Relaxed structures: Im-3m Mo(110) on C2/c Y2SiO5(11-1)

11 cells of Mo(110) on 1 of Y2SiO5(11-1), with [1-1-5] along [1-10]; the film is strained by +2.5% and −4.0% in the plane and +0.5% along its normal. The learned potential PET-MAD placed the film on the substrate, for up to three pairs of terminations. DFT then relaxed up to 6 Å on each side of the interface, with the rest of the substrate held and the rest of the film rigid, and the same atoms of each slab alone.

The interface (Mo66O80Si16Y32), relaxed in r2SCAN+rVV10:
194
Lattice="7.9476 0 0 -0.1044 9.5448 0 0 0 48" pbc="T T F"
O 3.548 8.671 6.627
O 0.922 3.661 6.799
Y 4.084 6.621 6.947
O 2.619 1.518 7.402
O 5.452 4.922 7.42
Y 1.409 8.827 7.49
Si 1.235 2.329 7.648
O 0.156 1.09 7.726
O 2.191 6.558 7.83
Y 4.394 0.55 8.204
Y 0.463 5.214 8.261
O 7.532 7.509 8.261
O 5.329 2.5 8.77
Si 5.303 4.134 8.824
O 4.872 7.447 8.776
O 1.173 2.959 9.191
Si 6.354 7.928 9.312
O 2.545 8.983 9.324
O 6.093 9.52 9.536
O 6.704 4.426 9.68
O 3.997 4.655 9.667
Y 7.222 1.972 10.087
Y 3.17 6.748 10.184
O 1.357 5.557 10.345
Si 2.288 0.057 10.809
O 6.557 7.28 10.788
Y 2.388 3.555 10.927
O 0.717 0.311 10.976
O 3.171 1.407 10.975
Y 7.481 5.396 11.595
O 2.825 8.429 11.735
O 0.404 3.325 11.86
O 6.283 1.477 12.094
O 3.729 5.921 12.258
Y 7.011 8.903 12.337
O 3.505 3.375 12.942
O 5.938 4.474 12.946
Y 4.277 1.236 12.972
O 0.182 7.056 13.052
Si 4.364 4.738 13.184
O 5.174 8.804 13.549
Y 7.342 2.803 13.74
Y 3.345 7.6 13.796
O 2.602 0.195 14.103
O 7.853 0.328 14.265
O 0.321 4.816 14.453
Si 0.208 6.441 14.56
O 4.047 5.287 14.701
O 5.449 1.877 14.819
Si 1.341 0.723 14.96
O 1.228 2.347 15.068
O 1.644 6.836 15.256
O 6.895 6.968 15.417
Y 6.048 9.109 15.724
Y 2.155 4.36 15.78
O 4.218 7.904 15.972
Si 5.132 2.426 16.336
O 1.367 0.107 16.468
Y 5.219 5.928 16.549
O 3.558 2.689 16.575
O 5.992 3.788 16.578
Y 2.381 7.805 17.183
O 5.768 1.242 17.262
O 3.214 5.686 17.426
O 1.163 3.862 17.685
O 6.556 8.306 17.849
Y 1.995 1.744 17.928
O 6.333 5.761 18.533
O 0.818 6.859 18.537
Y 7.105 3.621 18.563
O 3.01 9.441 18.643
Si 7.192 7.123 18.776
O 0.159 1.645 19.14
Y 2.222 5.189 19.331
Y 6.276 0.44 19.387
O 5.43 2.58 19.694
O 2.732 2.713 19.856
O 3.148 7.202 20.044
Si 3.036 8.826 20.151
O 6.875 7.672 20.292
O 0.329 4.262 20.41
Si 4.168 3.108 20.551
O 4.056 4.732 20.659
O 4.472 9.221 20.847
O 1.775 9.353 21.008
Y 1.032 1.949 21.315
Y 4.982 6.745 21.371
O 7.15 0.744 21.563
Si 0.012 4.811 21.927
O 4.194 2.493 22.059
Y 0.099 8.313 22.14
O 6.386 5.075 22.166
O 0.871 6.173 22.169
Y 5.313 0.645 22.774
O 0.648 3.628 22.854
O 6.041 8.072 23.017
O 3.978 6.243 23.28
O 1.559 1.11 23.467
Y 4.855 4.131 23.523
O 1.234 8.108 24.063
Y 1.975 6.001 24.195
O 3.666 9.258 24.154
O 5.932 2.215 24.265
Si 2.079 9.452 24.392
O 3.034 4.062 24.716
Y 1.217 2.795 24.932
Y 5.072 7.55 24.926
O 5.6 5.155 25.424
O 0.349 4.901 25.541
Si 6.039 1.607 25.775
O 5.935 9.528 25.816
O 1.845 0.349 25.934
O 3.088 6.851 26.003
O 6.919 7.14 26.233
Si 6.983 5.52 26.293
O 7.522 1.964 26.351
O 4.858 2.247 26.676
Y 3.977 4.306 26.859
O 2.167 3.042 26.984
Y 7.846 8.976 27.133
Y 3.191 1.106 27.649
Si 2.76 7.166 27.588
O 6.75 4.837 27.754
O 1.172 7.218 27.946
Y 0.298 3.158 28.071
O 3.403 8.551 28.112
O 3.553 5.914 28.267
O 1.125 0.932 28.639
Mo 6.65 5.26 30.23
Mo 0.858 6.999 30.156
Mo 0.143 0.015 30.334
Mo 3.734 5.959 30.338
Mo 2.229 1.802 30.434
Mo 5.917 7.814 30.421
Mo 3.066 8.644 30.392
Mo 5.227 0.874 30.5
Mo 4.427 3.401 30.47
Mo 1.609 4.385 30.58
Mo 7.249 2.668 30.694
Mo 7.319 7.395 32.51
Mo 1.498 9.098 32.536
Mo 6.648 0.422 32.628
Mo 3.751 1.272 32.606
Mo 3.014 3.927 32.635
Mo 0.105 4.839 32.612
Mo 5.178 5.639 32.58
Mo 2.278 6.542 32.573
Mo 4.413 8.201 32.573
Mo 0.866 2.159 32.661
Mo 5.894 3.057 32.674
Mo 5.212 0.858 34.84
Mo 2.308 1.731 34.831
Mo 1.561 4.359 34.847
Mo 6.614 5.229 34.826
Mo 3.712 6.082 34.836
Mo 0.813 6.952 34.829
Mo 5.854 7.806 34.828
Mo 2.962 8.673 34.823
Mo 0.066 9.528 34.831
Mo 7.359 2.61 34.859
Mo 4.452 3.476 34.856
Mo 6.662 0.437 37.071
Mo 3.763 1.305 37.071
Mo 0.863 2.172 37.071
Mo 5.911 3.04 37.071
Mo 3.012 3.908 37.071
Mo 0.112 4.776 37.071
Mo 5.16 5.643 37.071
Mo 2.261 6.511 37.071
Mo 7.309 7.379 37.071
Mo 4.409 8.246 37.071
Mo 1.51 9.114 37.071
Mo 0.167 0.004 39.307
Mo 5.216 0.872 39.307
Mo 2.316 1.739 39.307
Mo 7.364 2.607 39.307
Mo 4.465 3.475 39.307
Mo 1.565 4.342 39.307
Mo 6.613 5.21 39.307
Mo 3.713 6.078 39.307
Mo 0.814 6.946 39.307
Mo 5.862 7.813 39.307
Mo 2.962 8.681 39.307
Mo 6.665 0.438 41.427
Mo 3.766 1.306 41.427
Mo 0.866 2.174 41.427
Mo 5.914 3.041 41.427
Mo 3.015 3.909 41.427
Mo 0.115 4.777 41.427
Mo 5.163 5.644 41.427
Mo 2.264 6.512 41.427
Mo 7.312 7.38 41.427
Mo 4.412 8.248 41.427
Mo 1.513 9.115 41.427

The strained slab of Im-3m Mo(110) alone (Mo66), relaxed in r2SCAN+rVV10:
66
Lattice="7.9476 0 0 -0.1044 9.5448 0 0 0 24" pbc="T T F"
Mo 5.232 0.86 6.513
Mo 2.332 1.728 6.513
Mo 7.38 2.596 6.513
Mo 4.481 3.463 6.513
Mo 1.581 4.331 6.513
Mo 6.629 5.199 6.513
Mo 3.73 6.067 6.513
Mo 0.83 6.934 6.513
Mo 5.878 7.802 6.513
Mo 2.979 8.67 6.513
Mo 0.079 9.537 6.513
Mo 6.681 0.426 8.643
Mo 3.782 1.294 8.643
Mo 0.882 2.162 8.643
Mo 5.93 3.03 8.643
Mo 3.031 3.897 8.643
Mo 0.131 4.765 8.643
Mo 5.179 5.633 8.643
Mo 2.28 6.5 8.643
Mo 7.328 7.368 8.643
Mo 4.429 8.236 8.643
Mo 1.529 9.104 8.643
Mo 5.231 0.86 10.884
Mo 2.332 1.728 10.884
Mo 7.38 2.595 10.884
Mo 4.48 3.463 10.884
Mo 1.581 4.331 10.884
Mo 6.629 5.198 10.884
Mo 3.729 6.066 10.884
Mo 0.83 6.934 10.884
Mo 5.878 7.802 10.884
Mo 2.978 8.669 10.884
Mo 0.079 9.537 10.884
Mo 6.681 0.426 13.112
Mo 3.782 1.294 13.112
Mo 0.882 2.162 13.112
Mo 5.93 3.029 13.112
Mo 3.031 3.897 13.112
Mo 0.131 4.765 13.112
Mo 5.179 5.633 13.112
Mo 2.28 6.5 13.112
Mo 7.328 7.368 13.112
Mo 4.428 8.236 13.112
Mo 1.529 9.103 13.112
Mo 5.235 0.861 15.348
Mo 2.335 1.729 15.348
Mo 7.383 2.596 15.348
Mo 4.484 3.464 15.348
Mo 1.584 4.332 15.348
Mo 6.632 5.199 15.348
Mo 3.733 6.067 15.348
Mo 0.833 6.935 15.348
Mo 5.881 7.803 15.348
Mo 2.982 8.67 15.348
Mo 0.082 9.538 15.348
Mo 6.684 0.427 17.468
Mo 3.785 1.295 17.468
Mo 0.885 2.163 17.468
Mo 5.934 3.031 17.468
Mo 3.034 3.898 17.468
Mo 0.134 4.766 17.468
Mo 5.183 5.634 17.468
Mo 2.283 6.501 17.468
Mo 7.331 7.369 17.468
Mo 4.431 8.237 17.468
Mo 1.532 9.105 17.468
